Relaxed structures: amorphous SiO2/HfO2 with an oxide layer of 50% Eu and 50% Ho

Each slab has the added oxide between SiO2 below and HfO2 above. Learned potentials melted, quenched and relaxed it. DFT then relaxed only its middle, for up to 12 steps.

A slab (Eu4Hf24Ho4O108Si24), relaxed in r2SCAN:
164
Lattice="10.5 0 0 0 10.5 0 0 0 29" pbc="T T F"
O 7.487 4.775 5.066
O 4.785 4.361 5.175
O 6.222 2.207 5.338
O 2.153 3.563 5.535
O 9.976 4.324 5.5
O 9.567 6.902 5.531
Si 6.265 3.812 5.624
O 0.274 1.742 5.825
Si 8.825 5.439 5.829
O 1.538 8.068 5.751
O 9.984 9.557 5.92
O 6.051 10.086 5.898
O 8.296 1.01 5.992
Si 0.625 3.317 6.069
Si 3.409 4.463 6.058
O 2.889 5.972 6.08
O 4.306 8.141 6.155
Si 6.728 1.001 6.322
Si 10.488 8.053 6.269
Si 9.77 0.587 6.413
Si 2.859 7.511 6.52
Si 5.507 8.925 6.901
O 6.395 3.799 7.245
O 8.242 5.737 7.315
O 6.797 7.999 7.339
O 0.604 3.731 7.624
O 3.838 4.085 7.592
O 0.049 7.833 7.921
O 9.853 0.628 8.02
O 6.477 1.127 7.95
Si 7.15 6.618 8.133
O 2.609 7.785 8.104
O 4.895 9.647 8.22
Si 5.287 4.387 8.254
O 5.663 5.964 8.32
Si 1.285 8.272 8.915
Si 5.717 0.239 9.067
Si 0.166 3.693 9.203
O 1.246 9.884 9.246
Si 0.156 0.615 9.405
O 0.576 2.164 9.63
O 7.846 6.657 9.592
O 5.332 3.759 9.726
O 9.213 4.291 9.654
O 4.623 1.169 9.785
O 1.172 4.612 10.07
O 6.691 10.085 10.165
O 1.338 7.423 10.29
Si 4.57 2.583 10.518
Si 8.482 5.476 10.633
O 9.774 0.352 10.711
O 3.032 2.947 10.665
Si 2.213 4.209 11.21
O 3.194 5.569 11.189
O 7.171 4.932 11.396
Si 2.434 7.04 11.406
O 3.638 8.082 11.523
O 9.476 6.137 11.707
Si 6.739 9.59 11.726
Eu 5.519 6.242 11.788
O 6.599 8.034 11.935
O 5.191 2.461 12.009
Si 9.712 10.313 12.228
O 0.246 9.074 12.357
O 8.106 10.1 12.419
O 5.463 10.332 12.475
O 1.761 3.979 12.723
O 1.817 6.935 12.94
Si 4.809 1.222 12.978
O 3.214 0.942 13.163
Eu 2.828 9.243 13.324
Ho 10.112 7.277 13.357
O 10.129 0.795 13.476
O 4.611 6.33 13.896
Eu 1.382 2.187 14.232
O 5.494 1.518 14.419
Ho 2.536 5.337 14.515
O 9.01 8.582 14.634
O 3.458 3.243 14.914
O 4.502 8.863 14.863
O 1.388 9.5 15.03
O 0.982 4.065 15.216
Si 4.849 7.278 15.214
Hf 9.623 10.263 15.34
Si 4.858 2.687 15.479
O 5.941 3.802 15.716
O 0.776 6.62 15.654
O 6.278 7.202 15.918
O 7.929 0.697 16.037
O 0.07 1.481 16.047
Ho 5.957 10.243 15.953
O 8.919 3.967 16.069
O 3.597 6.777 16.212
Hf 1.297 8.312 16.624
O 4.625 1.53 16.653
Ho 7.163 5.267 16.678
Hf 0.123 4.803 16.805
Hf 8.647 2.331 17.244
O 10.221 9.35 17.174
O 9.178 5.979 17.706
O 2.097 4.88 17.832
O 2.432 9.934 17.936
O 5.513 9.91 18.016
Eu 0.787 1.011 18.12
O 5.454 5.385 18.097
O 0.006 3.237 18.155
O 7.319 3.423 18.195
Hf 3.629 6.202 18.279
O 1.932 7.42 18.329
O 9.09 0.846 18.552
Hf 4.121 0.973 18.583
O 2.494 2.15 19.008
O 7.678 7.954 19.299
O 5.227 2.245 19.425
Hf 5.924 4.058 19.544
O 4.15 7.727 19.514
Hf 1.825 3.942 19.575
Hf 9.144 6.357 19.618
Hf 9.106 9.565 19.584
O 10.331 7.93 19.711
Hf 2.2 8.888 19.689
Hf 5.9 8.868 19.687
O 3.676 4.898 19.965
O 0.316 5.199 20.139
O 0.563 10.299 20.09
O 7.423 5.294 20.187
O 3.857 10.206 20.161
O 7.28 10.277 20.212
O 2.119 3.858 21.771
O 5.622 3.855 21.769
O 9.117 3.857 21.768
O 2.124 9.108 21.775
O 5.617 9.107 21.769
O 9.119 9.106 21.771
O 2.119 1.136 21.967
O 5.617 1.135 21.968
O 9.119 1.133 21.965
O 2.12 6.386 21.965
O 5.62 6.384 21.963
O 9.12 6.385 21.966
Hf 0.369 0.023 22.256
Hf 3.868 0.021 22.257
Hf 7.367 0.022 22.253
Hf 0.369 5.273 22.253
Hf 3.869 5.272 22.252
Hf 7.369 5.272 22.252
Hf 2.119 2.609 23.355
Hf 5.619 2.609 23.356
Hf 9.118 2.61 23.353
Hf 2.121 7.857 23.357
Hf 5.62 7.858 23.353
Hf 9.12 7.858 23.356
O 0.366 3.905 23.727
O 3.87 3.904 23.727
O 7.369 3.906 23.73
O 0.368 9.154 23.731
O 3.872 9.153 23.733
O 7.366 9.155 23.728
O 0.368 1.464 23.78
O 3.867 1.462 23.782
O 7.369 1.463 23.778
O 0.37 6.713 23.78
O 3.871 6.711 23.778
O 7.37 6.713 23.777

A slab (Eu4Hf24Ho4O108Si24), relaxed in r2SCAN:
164
Lattice="10.5 0 0 0 10.5 0 0 0 29" pbc="T T F"
O 8.751 1.072 5.149
O 0.899 1.515 5.265
O 9.747 3.645 5.356
O 7.981 8.925 5.426
O 6.188 0.344 5.626
O 9.071 6.394 5.633
O 3.649 1.097 5.681
Si 9.928 2.061 5.736
Si 7.746 10.481 5.866
O 7.373 4.471 6.005
Si 8.949 4.845 6.138
Si 2.13 1.106 6.264
Si 8.864 7.868 6.308
O 10.311 8.581 6.387
Si 5.07 1.144 6.479
O 5.533 2.681 6.645
O 1.906 10.106 6.841
Si 6.373 3.944 7.156
O 9.815 1.931 7.365
O 2.064 2.247 7.397
O 8.029 0.079 7.472
O 5.334 5.141 7.496
Si 0.784 9.171 7.524
O 9.45 4.824 7.695
O 8.181 7.773 7.793
O 4.922 0.519 7.979
O 1.421 7.861 8.209
Si 9.256 0.728 8.304
O 7.304 3.575 8.449
O 10.433 10.126 8.536
O 3.167 4.187 8.646
Si 4.35 5.271 8.765
O 3.718 6.763 8.844
Si 2.384 2.801 8.861
Si 8.523 4.527 8.988
Si 2.126 6.963 9.329
Si 8.17 7.49 9.383
Si 4.558 0.851 9.51
O 7.906 5.913 9.504
O 3.121 1.553 9.594
O 1.152 5.695 9.597
O 8.777 1.346 9.704
O 1.202 3.119 9.88
O 5.179 4.984 10.127
O 5.521 1.96 10.216
O 9.446 4.084 10.209
O 9.487 8.09 10.171
O 6.913 8.02 10.287
O 4.629 10.006 10.421
Si 0.521 4.456 10.502
O 2.338 7.706 10.743
Si 8.695 1.227 11.321
O 8.482 10.138 11.578
Si 5.225 5.209 11.702
Si 9.422 8.81 11.675
Si 5.812 2.163 11.793
O 7.407 2.053 11.918
Si 6.932 7.673 11.891
O 0.698 4.769 12.04
Si 4.803 9.832 12.024
O 9.996 1.706 12.117
O 3.942 6.093 12.214
O 6.46 6.133 12.191
Si 2.961 7.424 12.187
O 5.294 3.667 12.367
O 0.267 9.14 12.449
O 8.449 7.73 12.479
O 5.987 8.837 12.505
O 5.036 0.893 12.58
O 3.522 8.966 12.603
O 1.905 7.205 13.344
O 2.035 0.68 13.944
Hf 0.156 1.409 13.939
Eu 0.33 5.549 14.035
Hf 1.434 9.084 14.166
O 8.29 1.386 14.622
O 0.394 3.155 14.775
O 7.786 9.137 15.027
O 2.223 5.076 15.084
O 10.491 10.273 15.064
Si 7.434 0.162 15.319
Eu 4.445 4.624 15.279
O 8.924 5.025 15.278
O 0.473 7.713 15.339
O 5.788 0.186 15.36
O 5.639 6.564 15.404
Ho 3.68 0.655 15.494
O 3.051 9.012 15.528
O 6.498 3.96 15.911
Hf 7.348 5.745 16.119
Ho 8.499 2.862 16.207
O 3.423 2.704 16.329
Ho 5.607 8.517 16.377
Hf 1.571 3.69 16.485
Eu 9.543 8.983 16.617
Eu 2.196 7.11 16.787
O 7.945 0.353 16.922
O 7.633 7.591 17.05
O 10.488 2.476 17.144
O 3.578 5.244 17.215
O 0.642 5.286 17.213
O 3.971 0.51 17.652
O 4.185 7.659 17.924
O 7.518 5.363 18.12
O 0.509 0.048 18.198
O 7.503 2.454 18.23
O 0.414 7.632 18.187
O 2.019 3.349 18.511
Hf 3.844 2.289 18.609
O 6.287 9.208 18.623
Hf 7.476 0.434 18.953
Hf 0.458 1.939 18.971
Hf 4.154 5.725 19.045
Hf 7.523 7.551 19.037
O 5.086 3.874 19.088
Hf 0.329 5.587 19.122
O 8.778 9.168 19.091
Ho 4.149 9.584 19.297
Hf 7.588 3.947 19.435
O 9.626 3.895 19.358
Hf 0.463 9.137 19.544
O 2.245 6.079 19.65
O 5.637 1.151 19.704
O 9.208 1.245 19.803
O 2.386 1.322 19.763
O 5.83 6.641 19.787
O 9.198 6.593 19.807
O 2.29 8.793 19.807
O 0.503 5.171 21.359
O 3.994 5.164 21.356
O 7.496 5.165 21.354
O 0.495 10.421 21.354
O 3.996 10.416 21.352
O 7.5 10.414 21.352
O 0.498 2.449 21.545
O 3.997 2.442 21.549
O 7.499 2.441 21.548
O 0.499 7.697 21.548
O 7.499 7.691 21.549
O 3.997 7.69 21.55
Hf 2.245 1.33 21.834
Hf 5.747 1.328 21.836
Hf 9.249 1.329 21.837
Hf 2.248 6.578 21.843
Hf 5.747 6.577 21.839
Hf 9.25 6.58 21.838
Hf 0.499 3.914 22.94
Hf 3.997 3.913 22.939
Hf 7.498 3.913 22.938
Hf 0.499 9.167 22.938
Hf 3.999 9.164 22.936
Hf 7.5 9.164 22.937
O 2.248 5.208 23.319
O 5.746 5.206 23.312
O 9.245 5.207 23.309
O 2.246 10.459 23.307
O 5.747 10.457 23.308
O 9.246 10.457 23.312
O 2.246 2.765 23.363
O 5.748 2.765 23.362
O 9.25 2.765 23.365
O 2.248 8.018 23.366
O 5.749 8.016 23.363
O 9.25 8.015 23.365

A slab (Eu4Hf24Ho4O108Si24), relaxed in r2SCAN:
164
Lattice="10.5 0 0 0 10.5 0 0 0 30" pbc="T T F"
O 8.5 3.417 5.328
O 6.526 1.433 5.846
Si 7.221 2.867 6.247
O 3.839 0.305 6.416
O 5.876 3.805 6.46
Si 9.366 3.855 6.717
Si 5.399 0.698 6.812
O 0.466 3.497 6.937
O 9.153 5.465 6.869
O 6.089 9.77 7.08
O 1.533 9.385 7.267
Si 2.679 0.043 7.563
O 8.234 2.994 7.599
O 3.312 3.668 7.56
O 7.688 7.738 7.658
O 1.906 1.447 7.795
Si 4.943 3.433 7.771
Si 1.785 3.06 7.862
O 5.182 1.82 8.002
Si 8.811 6.591 7.99
O 10.291 7.312 8.182
Si 6.584 8.789 8.247
Si 1.046 8.331 8.446
O 2.461 7.602 8.889
O 5.242 8.067 8.87
O 3.459 9.999 8.909
O 5.672 4.279 8.95
O 8.081 5.749 9.188
O 7.314 9.8 9.296
O 1.367 3.552 9.358
Si 3.756 8.474 9.441
O 0.505 9.265 9.66
Si 6.767 5.037 9.831
O 5.875 6.111 10.7
Si 1.621 4.107 10.847
O 1.331 5.718 10.809
Si 7.621 9.92 10.927
O 7.407 4.051 10.959
O 3.71 8.408 11.069
O 9.195 10.31 11.102
O 3.174 3.849 11.183
Si 0.058 9.469 11.158
O 6.774 0.661 11.528
O 9.432 5.631 11.661
O 10.366 7.947 11.724
Si 0.325 6.412 11.867
O 7.406 8.643 11.879
O 0.673 3.419 12.004
O 1.097 10.242 12.12
O 5.043 2.347 12.216
Si 8.24 4.718 12.169
Si 5.774 6.123 12.297
Si 4 3.521 12.539
Si 4.077 8.684 12.64
Si 5.714 0.949 12.716
O 4.671 10.175 12.781
O 4.773 4.975 12.918
O 7.25 5.795 12.926
O 5.231 7.485 12.986
O 8.77 3.584 13.156
Si 10.285 3.001 13.311
O 0.926 6.187 13.329
O 10.111 1.429 13.471
Si 0.565 0.121 13.637
O 3.091 3.17 13.764
O 3.039 8.299 13.815
Eu 8.309 8.259 13.881
O 6.305 1.141 14.202
O 10.144 9.392 14.167
O 1.802 0.526 14.586
O 0.256 3.59 14.787
Eu 4.144 6.425 15.041
O 9.115 6.361 15.101
Hf 0.667 5.654 15.19
O 6.437 6.338 15.432
Eu 2.557 2.578 15.75
O 2.466 5.105 15.768
Ho 2.395 9.31 15.83
Si 7.843 5.708 15.916
Ho 6.58 2.215 15.994
O 7.943 4.086 15.972
O 7.993 8.651 16.16
O 1.099 7.389 16.257
O 4.324 8.345 16.265
O 4.75 3.394 16.511
O 0.399 9.812 16.92
O 2.915 0.694 17.048
O 8.48 1.609 17.025
Hf 9.667 3.285 16.99
O 0.127 5.026 17.076
Hf 9.775 8.235 17.093
O 0.829 2.284 17.23
Ho 6.126 7.81 17.243
O 4.423 5.916 17.363
O 7.987 6.257 17.482
O 6.091 1.161 17.783
Si 4.593 4.373 17.813
Ho 1.888 6.037 18.024
Hf 1.126 0.596 18.274
Hf 7.834 0.516 18.621
O 3.178 3.957 18.585
O 2.434 9.267 18.711
O 8.967 9.291 18.67
Eu 4.295 0.211 18.774
O 9.021 3.921 18.818
O 5.961 4.132 18.788
O 10.473 7.299 18.841
O 6.29 9.408 18.852
O 9.922 1.25 19.349
Hf 7.597 5.476 19.319
O 6.011 6.778 19.296
O 2.209 1.337 19.753
O 2.522 6.545 19.97
O 7.584 1.74 20.197
O 4.54 1.746 20.349
Hf 9.474 2.833 20.449
Hf 2.752 3.075 20.449
Hf 9.575 8.33 20.358
Hf 6.312 8.277 20.524
Hf 2.551 8.35 20.457
Hf 5.988 2.967 20.564
O 8.142 6.921 20.554
O 0.82 3.729 20.832
O 4.419 9.147 20.863
O 7.786 4.195 20.985
O 0.788 9.226 20.991
O 7.9 9.459 21.01
O 4.391 4.185 21.074
O 2.605 2.922 22.623
O 6.102 2.926 22.626
O 9.608 2.929 22.622
O 2.607 8.174 22.614
O 6.106 8.177 22.619
O 9.606 8.179 22.622
O 2.608 0.2 22.817
O 6.108 0.205 22.811
O 9.608 0.205 22.809
O 2.606 5.448 22.81
O 6.108 5.452 22.813
O 9.605 5.456 22.82
Hf 0.853 4.337 23.105
Hf 4.356 4.333 23.104
Hf 7.857 4.34 23.107
Hf 0.857 9.588 23.101
Hf 4.358 9.587 23.101
Hf 7.858 9.588 23.101
Hf 2.607 1.671 24.207
Hf 6.108 1.671 24.207
Hf 9.608 1.672 24.203
Hf 2.608 6.921 24.198
Hf 6.108 6.924 24.202
Hf 9.607 6.926 24.207
O 0.856 0.522 24.63
O 4.36 0.524 24.628
O 7.858 0.523 24.629
O 0.853 2.965 24.579
O 4.353 2.966 24.583
O 7.859 2.964 24.577
O 0.859 5.775 24.631
O 4.357 5.775 24.624
O 7.855 5.776 24.636
O 0.859 8.216 24.573
O 4.356 8.216 24.572
O 7.856 8.218 24.575

A slab (Eu4Hf24Ho4O108Si24), relaxed in r2SCAN:
164
Lattice="10.5 0 0 0 10.5 0 0 0 29" pbc="T T F"
O 1.021 2.878 5.179
O 8.848 3.365 5.158
O 9.662 0.844 5.309
O 3.728 3.622 5.344
O 8.934 8.699 5.306
O 1.872 5.429 5.365
O 8.555 5.945 5.388
O 5.6 1.878 5.647
O 6.349 4.383 5.64
Si 10.038 2.383 5.698
Si 2.183 3.877 5.774
Si 7.954 4.515 5.905
O 3.03 7.819 5.993
Si 8.817 10.15 6.041
Si 5.149 3.364 6.092
Si 9.135 7.288 6.107
O 4.617 9.996 6.161
O 7.244 10.468 6.157
Si 1.817 6.752 6.321
O 0.26 7.228 6.285
Si 5.798 0.552 6.537
Si 4.233 8.568 6.827
O 5.679 7.827 7.022
O 10.024 2.492 7.326
O 2.139 3.711 7.395
O 8.171 4.303 7.52
O 8.223 7.359 7.466
O 9.385 9.998 7.542
O 4.959 3.397 7.72
O 2.187 6.271 7.832
O 5.723 0.973 8.119
Si 6.803 7.678 8.191
Si 9.48 3.697 8.268
O 3.749 8.803 8.341
O 1.15 9.013 8.339
O 0.044 4.913 8.371
Si 1.66 4.864 8.427
Si 4.714 2.141 8.77
Si 10.202 9.527 8.823
O 3.171 1.558 8.86
Si 2.455 8.693 9.332
O 6.806 8.893 9.32
O 0.377 0.522 9.375
O 6.319 6.589 9.359
O 9.075 3.028 9.657
Si 1.942 0.896 9.787
O 2.173 4.681 9.932
O 9.619 8.642 10.012
O 5.155 2.861 10.154
O 2.456 7.376 10.214
O 2.556 9.991 10.313
Si 6.442 7.829 10.546
Ho 4.039 5.975 10.573
O 1.789 1.951 10.999
Si 8.821 2.931 11.255
O 5.149 7.689 11.441
O 7.782 7.669 11.466
O 7.302 2.538 11.584
Si 5.839 3.274 11.608
Si 9.384 8.146 11.55
O 6.169 4.929 11.677
O 9.259 4.406 11.787
Ho 1.044 5.134 11.805
O 9.805 1.857 11.948
O 10.044 6.771 12.046
Si 0.878 1.887 12.338
O 3.007 5.678 12.385
O 9.706 9.352 12.559
Hf 7.895 5.661 12.722
O 4.844 2.862 12.756
O 1.307 3.249 13.114
O 1.194 0.515 13.16
Si 0.121 9.916 13.788
O 7.636 4.401 14.043
Eu 4.113 6.487 14.111
O 7.69 7.178 14.077
Ho 3.36 2.84 14.378
O 0.925 8.664 14.462
O 9.805 0.182 14.911
O 5.397 8.103 15.013
O 4.353 4.605 15.066
O 5.019 1.727 15.302
Si 6.92 7.646 15.425
O 2.422 6.806 15.518
Eu 6.373 3.552 15.572
Si 1.786 8.281 15.787
O 2.022 2.3 16.062
O 2.888 9.454 16.085
Eu 5.123 10.265 16.106
Ho 10.31 1.665 16.226
O 8.246 2.451 16.342
O 7.317 9.021 16.273
O 6.966 6.369 16.459
O 1.107 8.134 17.291
Eu 2.549 5.828 17.73
O 1.194 4.011 17.84
O 1.26 0.641 17.914
O 6.566 0.68 17.92
O 3.857 3.96 17.924
O 6.549 4.025 17.885
O 3.889 0.566 17.955
O 9.188 0.648 17.982
O 3.769 7.801 18.02
Hf 2.459 2.427 18.063
O 9.052 4.188 18.145
O 8.8 7.634 18.104
Hf 7.804 5.781 18.21
Hf 7.894 9.521 18.158
Hf 7.811 2.399 18.314
Hf 2.517 9.485 18.25
O 6.259 9.111 19.259
O 6.244 6.036 19.402
O 0.98 6.077 19.352
Hf 5.165 0.689 19.528
Hf 5.106 4.1 19.459
Hf 0.016 4.205 19.493
Hf 10.286 7.655 19.509
Hf 10.497 0.655 19.569
Hf 4.939 7.592 19.589
O 1.086 2.397 19.7
O 1.042 9.294 19.666
O 6.293 2.39 19.767
O 3.801 2.32 19.923
O 9.065 2.326 19.963
O 3.792 5.824 19.952
O 9.02 5.919 20.003
O 3.776 9.453 20.005
O 9.005 9.461 19.955
O 4.943 0.639 21.63
O 10.19 0.636 21.611
O 4.941 4.138 21.63
O 10.19 4.131 21.615
O 4.943 7.633 21.629
O 10.191 7.637 21.613
O 2.415 0.635 21.818
O 7.662 0.633 21.814
O 2.416 4.132 21.82
O 7.661 4.134 21.808
O 2.417 7.637 21.819
O 7.662 7.633 21.805
Hf 3.533 2.383 22.116
Hf 8.779 2.384 22.093
Hf 3.534 5.885 22.113
Hf 8.781 5.883 22.093
Hf 3.531 9.386 22.112
Hf 8.779 9.383 22.092
Hf 0.938 0.633 23.201
Hf 6.198 0.632 23.212
Hf 0.942 4.131 23.203
Hf 6.198 4.133 23.209
Hf 0.942 7.634 23.2
Hf 6.199 7.631 23.208
O 2.09 2.381 23.637
O 4.903 2.387 23.589
O 7.346 2.384 23.626
O 10.148 2.383 23.568
O 2.088 5.883 23.63
O 4.902 5.885 23.589
O 7.347 5.883 23.624
O 10.149 5.884 23.567
O 2.087 9.384 23.633
O 4.902 9.386 23.584
O 7.346 9.377 23.626
O 10.146 9.389 23.566

A slab (Eu4Hf24Ho4O108Si24), relaxed in r2SCAN:
164
Lattice="10.5 0 0 0 10.5 0 0 0 29" pbc="T T F"
O 0.058 4.29 5.131
O 0.013 8.662 5.123
O 9.067 2.102 5.239
O 8.322 10.027 5.201
O 1.52 6.485 5.373
O 8.272 7.332 5.396
O 6.614 1.457 5.52
O 2.605 4.09 5.496
O 2.578 8.879 5.462
O 8.034 4.657 5.593
Si 9.26 3.594 5.8
Si 9.034 8.709 5.772
Si 8.101 0.973 5.875
Si 1.323 4.971 5.87
Si 1.286 8.006 5.851
O 4.821 10.1 5.886
O 4.25 2.17 5.98
O 4.728 7.453 6.017
O 4.949 4.838 6.318
Si 3.943 8.838 6.312
Si 5.319 1.043 6.376
Si 3.852 3.66 6.408
Si 8.076 6.075 6.4
Si 5.199 6.271 7.022
O 6.773 6.34 7.284
O 9.481 3.463 7.417
O 9.126 8.83 7.397
O 8.233 0.871 7.498
O 1.112 4.947 7.498
O 9.29 6.03 7.481
O 1.049 8.034 7.463
O 3.565 8.89 7.891
O 5.707 0.946 7.966
O 3.523 3.583 7.968
Si 10.117 4.784 8.121
Si 10.39 8.672 8.399
O 4.507 6.543 8.47
Si 7.152 0.854 8.717
O 1.491 1.993 8.745
Si 3.444 7.667 9.034
O 0.326 10.125 8.963
Si 2.731 3.012 9.257
O 2.104 6.804 9.413
O 7.409 2.193 9.624
O 7.281 10.047 9.641
O 10.239 5.121 9.674
O 10.195 7.703 9.682
Si 0.984 0.81 9.858
O 3.916 2.274 10.116
Si 0.687 6.499 10.133
O 2.096 4.03 10.303
O 3.697 8.383 10.486
O 2.214 0.073 10.777
O 10.497 1.598 10.858
O 5.292 0.378 11.089
Si 7.465 2.281 11.215
Si 6.703 10.043 11.17
Si 4.596 1.802 11.469
Eu 0.332 3.742 11.514
Si 2.923 9.328 11.582
O 0.757 6.119 11.672
O 5.978 2.829 11.778
O 6.667 8.64 11.836
O 7.612 0.786 11.901
O 8.481 3.212 12.014
O 1.64 8.564 12.359
O 9.742 9.771 12.52
O 3.863 1.803 12.866
O 3.883 9.374 12.906
O 7.299 5.708 13.145
Si 0.402 9.11 13.341
Eu 9.405 1.206 13.415
O 0.754 2.54 13.375
O 4.04 6.073 13.519
Eu 5.661 7.661 13.5
Hf 6.655 3.873 13.553
Ho 1.925 6.544 13.567
O 0.181 4.99 13.911
Hf 8.938 6.383 14.098
O 0.016 7.703 14.081
O 7.815 7.993 14.479
O 0.916 10.151 14.512
Eu 4.056 0.451 14.564
Si 0.813 3.612 14.581
O 7.905 2.904 14.67
O 6.014 9.818 14.74
O 5.206 3.724 14.767
O 2.261 3.867 15.241
O 8.671 10.359 15.321
Si 7.408 9.299 15.426
Hf 4.079 5.294 15.477
O 2.548 6.629 15.642
O 10.36 3.004 15.739
O 8.461 5.526 15.722
O 5.709 6.388 15.807
Hf 10.443 10.126 16.464
Hf 8.564 3.525 16.573
O 3.966 0.725 16.793
O 7.188 8.639 16.875
O 1.215 0.958 17.133
Hf 7.151 6.624 17.297
O 0.812 8.605 17.275
O 3.594 4.84 17.436
O 7.604 1.964 17.476
Ho 1.607 3.3 17.462
O 0.61 5.191 17.702
Ho 2.081 6.775 17.853
O 7.931 4.827 17.984
O 3.639 8.503 17.98
Hf 2.602 10.218 18.081
O 9.978 3.087 18.216
O 9.385 10.227 18.183
Ho 5.441 1.261 18.398
O 8.849 7.133 18.428
O 5.765 6.664 18.747
Hf 8.902 1.633 18.976
Hf 9.656 5.26 19.175
Hf 4.2 4.633 19.342
Hf 10.014 8.549 19.317
O 5.484 3.097 19.389
Hf 5.066 8.459 19.391
O 6.326 10.024 19.434
O 3.647 0.484 19.467
O 2.598 3.389 19.507
O 1.285 9.618 19.585
O 0.494 6.838 19.712
O 3.022 6.154 19.943
O 8.133 3.144 20
O 8.708 0.617 20.677
O 0.692 1.364 20.824
O 0.402 4.513 20.89
O 3.739 8.78 20.856
O 8.704 5.618 21.02
O 5.288 4.832 21.136
O 8.877 8.449 21.076
O 6.192 8.207 21.217
Hf 1.795 3.001 21.382
Hf 6.779 3.314 21.403
Hf 2.081 10.156 21.417
Hf 7.221 10.053 21.485
O 6.085 1.392 21.558
Hf 1.687 6.263 21.639
O 1.229 8.232 21.753
O 3.108 1.552 21.909
Hf 7.359 6.736 22.165
Hf 9.779 1.237 22.327
O 8.412 2.732 22.449
O 2.723 4.458 22.388
Hf 9.568 4.545 22.545
Hf 4.567 8.372 22.62
O 3.271 6.786 22.846
Hf 9.952 8.516 22.786
O 7.289 4.808 22.851
O 0.6 10.288 22.938
Hf 4.694 1.143 22.99
O 0.375 2.926 22.97
Hf 4.577 5.045 22.951
O 0.151 6.205 23.031
O 8.601 10.194 22.993
O 5.885 9.953 23.111
O 3.372 9.935 23.15
O 5.656 6.758 23.384
O 5.025 3.093 23.465
O 8.418 7.494 23.558

A slab (Eu4Hf24Ho4O108Si24), relaxed in r2SCAN:
164
Lattice="10.5 0 0 0 10.5 0 0 0 29" pbc="T T F"
O 4.976 3.59 5.313
O 7.311 4.863 5.365
O 5.118 6.359 5.373
O 6.064 8.851 5.425
O 5.819 0.955 5.514
O 8.28 0.032 5.646
O 8.697 2.614 5.619
O 0.345 1.408 5.692
O 3.318 1.573 5.792
Si 5.746 4.946 5.83
O 3.46 8.271 6.028
Si 4.845 2.131 6.065
O 9.864 5.05 6.123
Si 5.002 7.804 6.103
Si 6.719 10.214 6.05
Si 9.296 1.217 6.195
Si 8.514 4.124 6.177
Si 1.825 1.175 6.369
O 1.703 10.051 6.375
O 1.164 7.209 6.58
Si 2.095 8.552 6.855
Si 0.31 5.913 7.154
O 5.679 4.941 7.462
O 5.481 2.404 7.575
O 1.847 2.175 7.657
O 7.958 3.794 7.673
O 5.318 7.782 7.703
O 6.62 9.999 7.687
O 9.252 0.925 7.825
O 1.253 4.799 7.887
Si 6.4 3.652 8.146
O 9.771 6.56 8.18
O 2.117 8.838 8.454
Si 1.799 3.466 8.636
Si 5.643 9.071 8.636
O 8.858 8.914 8.854
O 4.357 10.012 8.954
O 3.314 3.807 9.147
Si 9.151 0.011 9.232
Si 9.338 7.453 9.464
Si 2.866 9.769 9.523
O 6.013 3.905 9.705
O 2.66 0.852 9.88
O 0.824 3.134 9.871
O 6.121 8.517 10.037
O 0.079 10.379 10.043
O 8.257 6.551 10.197
O 8.132 0.752 10.334
Si 4.464 3.822 10.277
O 0.037 7.79 10.523
Eu 6.261 6.521 10.743
O 2.298 9.07 10.877
Si 0.641 9.197 11.074
O 4.346 2.472 11.151
O 4.343 5.125 11.222
Si 3.2 1.367 11.291
Si 0.819 3.188 11.481
Si 7.494 1.217 11.8
O 1.867 1.97 11.99
O 1.229 4.621 12.023
O 6.215 0.258 12.064
O 9.965 2.614 12.091
O 7.102 2.74 12.131
O 3.687 0.278 12.436
O 0.368 9.546 12.596
Ho 2.984 5.314 12.93
O 6.504 6.209 12.986
O 5.252 8.514 12.981
O 8.482 0.85 13.134
Si 5.13 10.145 13.057
O 7.861 8.411 13.49
Si 9.503 2.092 13.558
Si 6.49 7.668 13.729
O 2.812 3.325 13.911
Eu 6.728 4.069 13.929
Ho 2.103 0.926 14.076
O 2.81 7.188 14.177
O 8.954 3.389 14.337
Ho 9.498 9.406 14.347
O 0.057 1.298 14.496
O 5.053 0.077 14.615
O 4.468 5.184 14.61
O 0.142 7.281 14.771
Si 1.611 7.928 15.021
O 1.555 9.537 15.042
O 5.959 7.533 15.309
O 5.488 2.8 15.42
Eu 9.924 5.227 15.533
Hf 3.535 3.632 15.652
O 7.753 5.108 15.755
Hf 4.149 6.748 15.899
O 3.066 1.612 15.96
O 1.756 4.577 16.229
O 8.361 8.863 16.173
Hf 5.045 0.988 16.463
O 2.215 7.493 16.504
O 4.515 5.138 17.157
Hf 6.957 8.178 17.234
Ho 6.689 4.298 17.426
O 5.92 9.906 17.502
O 4.701 7.655 17.606
O 0.15 2.788 17.734
Eu 1.563 0.937 17.8
O 5.751 2.348 17.825
O 10.292 6.005 17.779
O 0.325 9.499 17.855
O 3.766 0.681 18.143
Hf 1.389 4.443 18.245
O 6.975 6.277 18.284
Hf 1.406 7.81 18.38
O 2.747 3.037 18.573
O 8.455 0.91 18.903
O 2.547 6.07 18.884
O 8.248 8.214 18.905
O 8.303 4.191 18.954
Hf 4.583 6.176 19.121
O 2.731 8.966 19.109
Hf 4.611 9.559 19.192
Hf 4.5 2.436 19.337
Hf 9.449 2.569 19.343
Hf 8.915 6.202 19.276
Hf 9.452 9.771 19.311
O 5.304 4.329 19.704
O 0.364 0.908 19.819
O 5.438 0.76 19.949
O 0.23 4.314 19.886
O 0.049 7.73 19.851
O 5.448 7.84 19.907
O 4.234 2.587 21.46
O 9.485 2.583 21.459
O 4.236 6.08 21.455
O 9.483 6.085 21.455
O 4.233 9.597 21.452
O 9.482 9.595 21.451
O 6.759 2.582 21.649
O 1.507 9.587 21.648
O 1.509 2.585 21.658
O 1.506 6.082 21.652
O 6.757 6.078 21.656
O 6.756 9.582 21.652
Hf 0.39 0.835 21.943
Hf 5.64 0.832 21.941
Hf 0.393 4.332 21.947
Hf 5.641 4.329 21.946
Hf 0.394 7.835 21.939
Hf 5.646 7.83 21.942
Hf 2.977 2.584 23.046
Hf 8.224 2.58 23.041
Hf 2.979 6.082 23.038
Hf 8.229 6.079 23.04
Hf 2.978 9.587 23.036
Hf 8.229 9.584 23.038
O 4.267 0.835 23.414
O 9.516 0.832 23.416
O 4.269 4.334 23.418
O 9.516 4.334 23.415
O 4.27 7.836 23.408
O 9.521 7.836 23.408
O 1.825 0.832 23.47
O 7.073 0.832 23.467
O 1.828 4.336 23.473
O 7.076 4.328 23.471
O 1.831 7.835 23.461
O 7.082 7.83 23.467
